Relaxed surfaces of Ba2Nb15O32 (R-3)

Miller indices refer to the conventional cell with roughly a = 7.9 Å, c = 35.9 Å. A slab's termination, or an adsorbate's site, needn't be the most stable one. Unless it was free, the lattice is the bulk crystal's, which may come from another functional.

A (0001) slab with C added as an adsorbate (Ba4CNb30O64, net moment 2 μB), relaxed in RPBE with the first 77 atoms held:
99
Lattice="7.9086 0 0 0 13.6982 0 0 0 27.9411" pbc="T T F"
Nb 0.023 0.031 7.211
O 6.129 0.142 7.7
O 1.02 1.472 7.671
O 0.821 12.126 7.673
O 4.667 5.05 7.808
O 2.033 7.151 7.811
O 5.18 8.353 7.797
Ba 3.88 2.439 8.026
Ba 0.033 9.009 7.983
O 6.721 3.275 8.233
O 1.668 4.166 8.211
O 7.42 6.17 8.214
O 2.817 10.188 8.225
O 5.631 11.058 8.233
O 3.454 13.082 8.211
Nb 5.999 5.112 8.961
Nb 1.418 5.962 8.955
Nb 4.478 9.448 8.967
Nb 5.241 12.653 9.144
Nb 2.302 11.874 9.18
Nb 0.388 2.997 9.264
O 0.017 4.509 10.23
O 0.999 10.526 10.248
O 3.943 11.525 10.185
O 4.648 0.735 10.272
O 2.264 2.443 10.272
O 4.952 3.651 10.29
O 0.674 7.573 10.278
O 6.209 9.327 10.275
O 7.512 1.592 10.445
O 2.774 5.685 10.432
O 5.549 6.409 10.43
O 3.537 8.453 10.417
O 6.695 12.55 10.423
O 1.596 13.221 10.43
Nb 3.029 0.94 11.541
Nb 5.576 2.146 11.536
Nb 3.264 3.768 11.545
Nb 6.975 7.784 11.543
Nb 1.633 8.995 11.545
Nb 7.204 10.602 11.542
Nb 3.955 6.844 11.628
Nb 0.007 0.014 11.705
O 6.321 0.507 12.715
O 1.237 1.127 12.718
O 6.672 3.439 12.723
O 1.588 4.059 12.726
O 4.301 5.211 12.701
O 7.552 6.2 12.737
O 2.358 7.37 12.697
O 5.193 7.965 12.705
O 2.716 10.299 12.736
O 5.55 10.894 12.744
O 0.356 12.064 12.704
O 3.607 13.053 12.74
Nb 7.902 4.552 13.736
Nb 3.953 11.42 13.813
Nb 4.645 0.798 13.896
Nb 2.332 2.42 13.905
Nb 4.88 3.626 13.9
Nb 0.705 7.662 13.899
Nb 6.275 9.269 13.896
Nb 0.934 10.48 13.898
O 0.396 2.974 14.996
O 6.313 5.043 15.011
O 1.213 5.714 15.018
O 4.371 9.812 15.024
O 2.359 11.855 15.011
O 5.135 12.58 15.009
O 7.891 0.057 15.211
O 2.957 0.915 15.151
O 5.645 2.123 15.169
O 3.26 3.831 15.169
O 6.909 7.739 15.193
O 1.7 8.937 15.166
O 7.234 10.691 15.163
O 3.966 6.739 15.256
Nb 7.504 1.543 16.14
Nb 2.702 5.61 16.265
Nb 5.642 6.408 16.292
Nb 3.403 8.815 16.469
Nb 6.476 12.294 16.496
Nb 1.91 13.152 16.476
O 6.236 0.414 17.222
O 1.159 1.301 17.205
O 4.523 5.176 17.219
O 2.265 7.182 17.213
O 5.056 8.095 17.207
O 0.475 12.111 17.221
Ba 3.916 2.146 17.504
Ba 7.861 9.244 17.486
O 2.698 9.91 17.641
O 5.855 11.116 17.64
O 3.228 13.221 17.642
O 1.897 4.416 17.775
O 7.097 6.391 17.804
O 6.921 3.119 17.941
Nb 0.114 4.835 18.244
C 6.66 3.396 19.172

A (0001) slab with C added as an adsorbate (Ba4CNb30O64, net moment 3.5 μB), relaxed in RPBE with the first 77 atoms held:
99
Lattice="7.9086 0 0 0 13.6982 0 0 0 27.9411" pbc="T T F"
Nb 0.023 0.031 7.211
O 6.129 0.142 7.7
O 1.02 1.472 7.671
O 0.821 12.126 7.673
O 4.667 5.05 7.808
O 2.033 7.151 7.811
O 5.18 8.353 7.797
Ba 3.88 2.439 8.026
Ba 0.033 9.009 7.983
O 6.721 3.275 8.233
O 1.668 4.166 8.211
O 7.42 6.17 8.214
O 2.817 10.188 8.225
O 5.631 11.058 8.233
O 3.454 13.082 8.211
Nb 5.999 5.112 8.961
Nb 1.418 5.962 8.955
Nb 4.478 9.448 8.967
Nb 5.241 12.653 9.144
Nb 2.302 11.874 9.18
Nb 0.388 2.997 9.264
O 0.017 4.509 10.23
O 0.999 10.526 10.248
O 3.943 11.525 10.185
O 4.648 0.735 10.272
O 2.264 2.443 10.272
O 4.952 3.651 10.29
O 0.674 7.573 10.278
O 6.209 9.327 10.275
O 7.512 1.592 10.445
O 2.774 5.685 10.432
O 5.549 6.409 10.43
O 3.537 8.453 10.417
O 6.695 12.55 10.423
O 1.596 13.221 10.43
Nb 3.029 0.94 11.541
Nb 5.576 2.146 11.536
Nb 3.264 3.768 11.545
Nb 6.975 7.784 11.543
Nb 1.633 8.995 11.545
Nb 7.204 10.602 11.542
Nb 3.955 6.844 11.628
Nb 0.007 0.014 11.705
O 6.321 0.507 12.715
O 1.237 1.127 12.718
O 6.672 3.439 12.723
O 1.588 4.059 12.726
O 4.301 5.211 12.701
O 7.552 6.2 12.737
O 2.358 7.37 12.697
O 5.193 7.965 12.705
O 2.716 10.299 12.736
O 5.55 10.894 12.744
O 0.356 12.064 12.704
O 3.607 13.053 12.74
Nb 7.902 4.552 13.736
Nb 3.953 11.42 13.813
Nb 4.645 0.798 13.896
Nb 2.332 2.42 13.905
Nb 4.88 3.626 13.9
Nb 0.705 7.662 13.899
Nb 6.275 9.269 13.896
Nb 0.934 10.48 13.898
O 0.396 2.974 14.996
O 6.313 5.043 15.011
O 1.213 5.714 15.018
O 4.371 9.812 15.024
O 2.359 11.855 15.011
O 5.135 12.58 15.009
O 7.891 0.057 15.211
O 2.957 0.915 15.151
O 5.645 2.123 15.169
O 3.26 3.831 15.169
O 6.909 7.739 15.193
O 1.7 8.937 15.166
O 7.234 10.691 15.163
O 3.966 6.739 15.256
Nb 7.525 1.578 16.196
Nb 2.644 5.595 16.341
Nb 5.597 6.381 16.273
Nb 3.435 8.802 16.482
Nb 6.502 12.302 16.492
Nb 1.909 13.156 16.488
O 6.241 0.394 17.231
O 1.197 1.284 17.21
O 4.433 5.171 17.234
O 2.274 7.217 17.209
O 5.097 8.079 17.222
O 0.494 12.089 17.231
Ba 4.054 2.133 17.468
Ba 7.869 9.228 17.504
O 2.728 9.906 17.64
O 5.882 11.11 17.627
O 3.25 13.21 17.628
O 6.88 3.075 17.718
O 1.737 4.43 17.694
O 7.068 6.11 17.722
Nb 7.847 4.514 18.335
C 7.848 4.498 20.401

A (0001) slab with C added as an adsorbate (Ba4CNb30O64, net moment 4 μB), relaxed in RPBE with the first 77 atoms held:
99
Lattice="7.9086 0 0 0 13.6982 0 0 0 27.9411" pbc="T T F"
Nb 0.023 0.031 7.211
O 6.129 0.142 7.7
O 1.02 1.472 7.671
O 0.821 12.126 7.673
O 4.667 5.05 7.808
O 2.033 7.151 7.811
O 5.18 8.353 7.797
Ba 3.88 2.439 8.026
Ba 0.033 9.009 7.983
O 6.721 3.275 8.233
O 1.668 4.166 8.211
O 7.42 6.17 8.214
O 2.817 10.188 8.225
O 5.631 11.058 8.233
O 3.454 13.082 8.211
Nb 5.999 5.112 8.961
Nb 1.418 5.962 8.955
Nb 4.478 9.448 8.967
Nb 5.241 12.653 9.144
Nb 2.302 11.874 9.18
Nb 0.388 2.997 9.264
O 0.017 4.509 10.23
O 0.999 10.526 10.248
O 3.943 11.525 10.185
O 4.648 0.735 10.272
O 2.264 2.443 10.272
O 4.952 3.651 10.29
O 0.674 7.573 10.278
O 6.209 9.327 10.275
O 7.512 1.592 10.445
O 2.774 5.685 10.432
O 5.549 6.409 10.43
O 3.537 8.453 10.417
O 6.695 12.55 10.423
O 1.596 13.221 10.43
Nb 3.029 0.94 11.541
Nb 5.576 2.146 11.536
Nb 3.264 3.768 11.545
Nb 6.975 7.784 11.543
Nb 1.633 8.995 11.545
Nb 7.204 10.602 11.542
Nb 3.955 6.844 11.628
Nb 0.007 0.014 11.705
O 6.321 0.507 12.715
O 1.237 1.127 12.718
O 6.672 3.439 12.723
O 1.588 4.059 12.726
O 4.301 5.211 12.701
O 7.552 6.2 12.737
O 2.358 7.37 12.697
O 5.193 7.965 12.705
O 2.716 10.299 12.736
O 5.55 10.894 12.744
O 0.356 12.064 12.704
O 3.607 13.053 12.74
Nb 7.902 4.552 13.736
Nb 3.953 11.42 13.813
Nb 4.645 0.798 13.896
Nb 2.332 2.42 13.905
Nb 4.88 3.626 13.9
Nb 0.705 7.662 13.899
Nb 6.275 9.269 13.896
Nb 0.934 10.48 13.898
O 0.396 2.974 14.996
O 6.313 5.043 15.011
O 1.213 5.714 15.018
O 4.371 9.812 15.024
O 2.359 11.855 15.011
O 5.135 12.58 15.009
O 7.891 0.057 15.211
O 2.957 0.915 15.151
O 5.645 2.123 15.169
O 3.26 3.831 15.169
O 6.909 7.739 15.193
O 1.7 8.937 15.166
O 7.234 10.691 15.163
O 3.966 6.739 15.256
Nb 7.517 1.569 16.175
Nb 2.655 5.596 16.299
Nb 5.623 6.342 16.303
Nb 3.461 8.69 16.388
Nb 6.494 12.297 16.481
Nb 1.9 13.156 16.465
O 6.242 0.393 17.228
O 1.184 1.29 17.207
O 4.448 5.154 17.239
O 2.245 7.158 17.245
O 5.168 8.02 17.219
O 0.5 12.072 17.212
Ba 4.023 2.112 17.418
Ba 7.728 9.174 17.421
O 5.872 11.115 17.633
O 3.234 13.192 17.62
O 1.792 4.371 17.734
O 6.892 3.072 17.786
O 7.112 6.099 17.776
C 2.979 9.872 18.029
Nb 0.002 4.495 18.25
O 2.65 10.27 19.089

A (0001) slab with O added as an adsorbate (Ba4Nb30O65, net moment 0.9 μB), relaxed in RPBE with the first 77 atoms held:
99
Lattice="7.9086 0 0 0 13.6982 0 0 0 27.9411" pbc="T T F"
Nb 0.023 0.031 7.211
O 6.129 0.142 7.7
O 1.02 1.472 7.671
O 0.821 12.126 7.673
O 4.667 5.05 7.808
O 2.033 7.151 7.811
O 5.18 8.353 7.797
Ba 3.88 2.439 8.026
Ba 0.033 9.009 7.983
O 6.721 3.275 8.233
O 1.668 4.166 8.211
O 7.42 6.17 8.214
O 2.817 10.188 8.225
O 5.631 11.058 8.233
O 3.454 13.082 8.211
Nb 5.999 5.112 8.961
Nb 1.418 5.962 8.955
Nb 4.478 9.448 8.967
Nb 5.241 12.653 9.144
Nb 2.302 11.874 9.18
Nb 0.388 2.997 9.264
O 0.017 4.509 10.23
O 0.999 10.526 10.248
O 3.943 11.525 10.185
O 4.648 0.735 10.272
O 2.264 2.443 10.272
O 4.952 3.651 10.29
O 0.674 7.573 10.278
O 6.209 9.327 10.275
O 7.512 1.592 10.445
O 2.774 5.685 10.432
O 5.549 6.409 10.43
O 3.537 8.453 10.417
O 6.695 12.55 10.423
O 1.596 13.221 10.43
Nb 3.029 0.94 11.541
Nb 5.576 2.146 11.536
Nb 3.264 3.768 11.545
Nb 6.975 7.784 11.543
Nb 1.633 8.995 11.545
Nb 7.204 10.602 11.542
Nb 3.955 6.844 11.628
Nb 0.007 0.014 11.705
O 6.321 0.507 12.715
O 1.237 1.127 12.718
O 6.672 3.439 12.723
O 1.588 4.059 12.726
O 4.301 5.211 12.701
O 7.552 6.2 12.737
O 2.358 7.37 12.697
O 5.193 7.965 12.705
O 2.716 10.299 12.736
O 5.55 10.894 12.744
O 0.356 12.064 12.704
O 3.607 13.053 12.74
Nb 7.902 4.552 13.736
Nb 3.953 11.42 13.813
Nb 4.645 0.798 13.896
Nb 2.332 2.42 13.905
Nb 4.88 3.626 13.9
Nb 0.705 7.662 13.899
Nb 6.275 9.269 13.896
Nb 0.934 10.48 13.898
O 0.396 2.974 14.996
O 6.313 5.043 15.011
O 1.213 5.714 15.018
O 4.371 9.812 15.024
O 2.359 11.855 15.011
O 5.135 12.58 15.009
O 7.891 0.057 15.211
O 2.957 0.915 15.151
O 5.645 2.123 15.169
O 3.26 3.831 15.169
O 6.909 7.739 15.193
O 1.7 8.937 15.166
O 7.234 10.691 15.163
O 3.966 6.739 15.256
Nb 7.523 1.595 16.231
Nb 2.655 5.606 16.344
Nb 5.632 6.365 16.331
Nb 3.443 8.78 16.487
Nb 6.52 12.307 16.496
Nb 1.906 13.165 16.496
O 6.236 0.378 17.235
O 1.207 1.281 17.216
O 4.448 5.163 17.243
O 2.266 7.225 17.22
O 5.103 8.084 17.23
O 0.506 12.082 17.239
Ba 4.081 2.168 17.518
Ba 7.875 9.207 17.541
O 2.734 9.895 17.635
O 5.9 11.106 17.625
O 3.253 13.217 17.626
O 6.875 3.023 17.659
O 1.789 4.429 17.668
O 7.075 6.139 17.684
Nb 7.866 4.489 18.337
O 7.839 4.463 20.069

A (0001) slab with CO added as an adsorbate (Ba4CNb30O65, net moment 2.1 μB), relaxed in RPBE with the first 77 atoms held:
100
Lattice="7.9086 0 0 0 13.6982 0 0 0 27.9411" pbc="T T F"
Nb 0.023 0.031 7.211
O 6.129 0.142 7.7
O 1.02 1.472 7.671
O 0.821 12.126 7.673
O 4.667 5.05 7.808
O 2.033 7.151 7.811
O 5.18 8.353 7.797
Ba 3.88 2.439 8.026
Ba 0.033 9.009 7.983
O 6.721 3.275 8.233
O 1.668 4.166 8.211
O 7.42 6.17 8.214
O 2.817 10.188 8.225
O 5.631 11.058 8.233
O 3.454 13.082 8.211
Nb 5.999 5.112 8.961
Nb 1.418 5.962 8.955
Nb 4.478 9.448 8.967
Nb 5.241 12.653 9.144
Nb 2.302 11.874 9.18
Nb 0.388 2.997 9.264
O 0.017 4.509 10.23
O 0.999 10.526 10.248
O 3.943 11.525 10.185
O 4.648 0.735 10.272
O 2.264 2.443 10.272
O 4.952 3.651 10.29
O 0.674 7.573 10.278
O 6.209 9.327 10.275
O 7.512 1.592 10.445
O 2.774 5.685 10.432
O 5.549 6.409 10.43
O 3.537 8.453 10.417
O 6.695 12.55 10.423
O 1.596 13.221 10.43
Nb 3.029 0.94 11.541
Nb 5.576 2.146 11.536
Nb 3.264 3.768 11.545
Nb 6.975 7.784 11.543
Nb 1.633 8.995 11.545
Nb 7.204 10.602 11.542
Nb 3.955 6.844 11.628
Nb 0.007 0.014 11.705
O 6.321 0.507 12.715
O 1.237 1.127 12.718
O 6.672 3.439 12.723
O 1.588 4.059 12.726
O 4.301 5.211 12.701
O 7.552 6.2 12.737
O 2.358 7.37 12.697
O 5.193 7.965 12.705
O 2.716 10.299 12.736
O 5.55 10.894 12.744
O 0.356 12.064 12.704
O 3.607 13.053 12.74
Nb 7.902 4.552 13.736
Nb 3.953 11.42 13.813
Nb 4.645 0.798 13.896
Nb 2.332 2.42 13.905
Nb 4.88 3.626 13.9
Nb 0.705 7.662 13.899
Nb 6.275 9.269 13.896
Nb 0.934 10.48 13.898
O 0.396 2.974 14.996
O 6.313 5.043 15.011
O 1.213 5.714 15.018
O 4.371 9.812 15.024
O 2.359 11.855 15.011
O 5.135 12.58 15.009
O 7.891 0.057 15.211
O 2.957 0.915 15.151
O 5.645 2.123 15.169
O 3.26 3.831 15.169
O 6.909 7.739 15.193
O 1.7 8.937 15.166
O 7.234 10.691 15.163
O 3.966 6.739 15.256
Nb 7.521 1.567 16.179
Nb 5.566 6.396 16.235
Nb 2.623 5.569 16.359
Nb 3.432 8.81 16.478
Nb 6.491 12.296 16.489
Nb 1.907 13.149 16.481
O 6.237 0.396 17.228
O 1.188 1.288 17.208
O 4.434 5.177 17.238
O 2.285 7.21 17.206
O 5.095 8.084 17.221
O 0.487 12.094 17.229
Ba 4.029 2.115 17.42
Ba 7.867 9.229 17.459
O 2.722 9.905 17.645
O 5.873 11.109 17.631
O 3.241 13.21 17.632
O 1.69 4.448 17.698
O 6.866 3.072 17.771
O 7.089 6.128 17.751
Nb 7.789 4.525 18.349
C 7.843 4.477 20.498
O 7.812 4.466 21.666

A (0001) slab with N added as an adsorbate (Ba4NNb30O64, net moment 2.3 μB), relaxed in RPBE with the first 77 atoms held:
99
Lattice="7.9086 0 0 0 13.6982 0 0 0 27.9411" pbc="T T F"
Nb 0.023 0.031 7.211
O 6.129 0.142 7.7
O 1.02 1.472 7.671
O 0.821 12.126 7.673
O 4.667 5.05 7.808
O 2.033 7.151 7.811
O 5.18 8.353 7.797
Ba 3.88 2.439 8.026
Ba 0.033 9.009 7.983
O 6.721 3.275 8.233
O 1.668 4.166 8.211
O 7.42 6.17 8.214
O 2.817 10.188 8.225
O 5.631 11.058 8.233
O 3.454 13.082 8.211
Nb 5.999 5.112 8.961
Nb 1.418 5.962 8.955
Nb 4.478 9.448 8.967
Nb 5.241 12.653 9.144
Nb 2.302 11.874 9.18
Nb 0.388 2.997 9.264
O 0.017 4.509 10.23
O 0.999 10.526 10.248
O 3.943 11.525 10.185
O 4.648 0.735 10.272
O 2.264 2.443 10.272
O 4.952 3.651 10.29
O 0.674 7.573 10.278
O 6.209 9.327 10.275
O 7.512 1.592 10.445
O 2.774 5.685 10.432
O 5.549 6.409 10.43
O 3.537 8.453 10.417
O 6.695 12.55 10.423
O 1.596 13.221 10.43
Nb 3.029 0.94 11.541
Nb 5.576 2.146 11.536
Nb 3.264 3.768 11.545
Nb 6.975 7.784 11.543
Nb 1.633 8.995 11.545
Nb 7.204 10.602 11.542
Nb 3.955 6.844 11.628
Nb 0.007 0.014 11.705
O 6.321 0.507 12.715
O 1.237 1.127 12.718
O 6.672 3.439 12.723
O 1.588 4.059 12.726
O 4.301 5.211 12.701
O 7.552 6.2 12.737
O 2.358 7.37 12.697
O 5.193 7.965 12.705
O 2.716 10.299 12.736
O 5.55 10.894 12.744
O 0.356 12.064 12.704
O 3.607 13.053 12.74
Nb 7.902 4.552 13.736
Nb 3.953 11.42 13.813
Nb 4.645 0.798 13.896
Nb 2.332 2.42 13.905
Nb 4.88 3.626 13.9
Nb 0.705 7.662 13.899
Nb 6.275 9.269 13.896
Nb 0.934 10.48 13.898
O 0.396 2.974 14.996
O 6.313 5.043 15.011
O 1.213 5.714 15.018
O 4.371 9.812 15.024
O 2.359 11.855 15.011
O 5.135 12.58 15.009
O 7.891 0.057 15.211
O 2.957 0.915 15.151
O 5.645 2.123 15.169
O 3.26 3.831 15.169
O 6.909 7.739 15.193
O 1.7 8.937 15.166
O 7.234 10.691 15.163
O 3.966 6.739 15.256
Nb 7.514 1.58 16.214
Nb 2.695 5.651 16.296
Nb 5.707 6.35 16.399
Nb 3.459 8.769 16.49
Nb 6.515 12.299 16.501
Nb 1.914 13.168 16.5
O 6.237 0.381 17.231
O 1.203 1.283 17.208
O 4.484 5.169 17.244
O 2.264 7.24 17.227
O 5.116 8.071 17.24
O 0.505 12.085 17.236
Ba 4.035 2.216 17.52
Ba 0.01 9.217 17.55
O 2.755 9.901 17.628
O 5.9 11.101 17.63
O 3.256 13.22 17.632
O 6.882 3.02 17.708
O 1.874 4.431 17.664
O 7.145 6.128 17.664
Nb 0.051 4.427 18.313
N 0.058 4.406 20.147
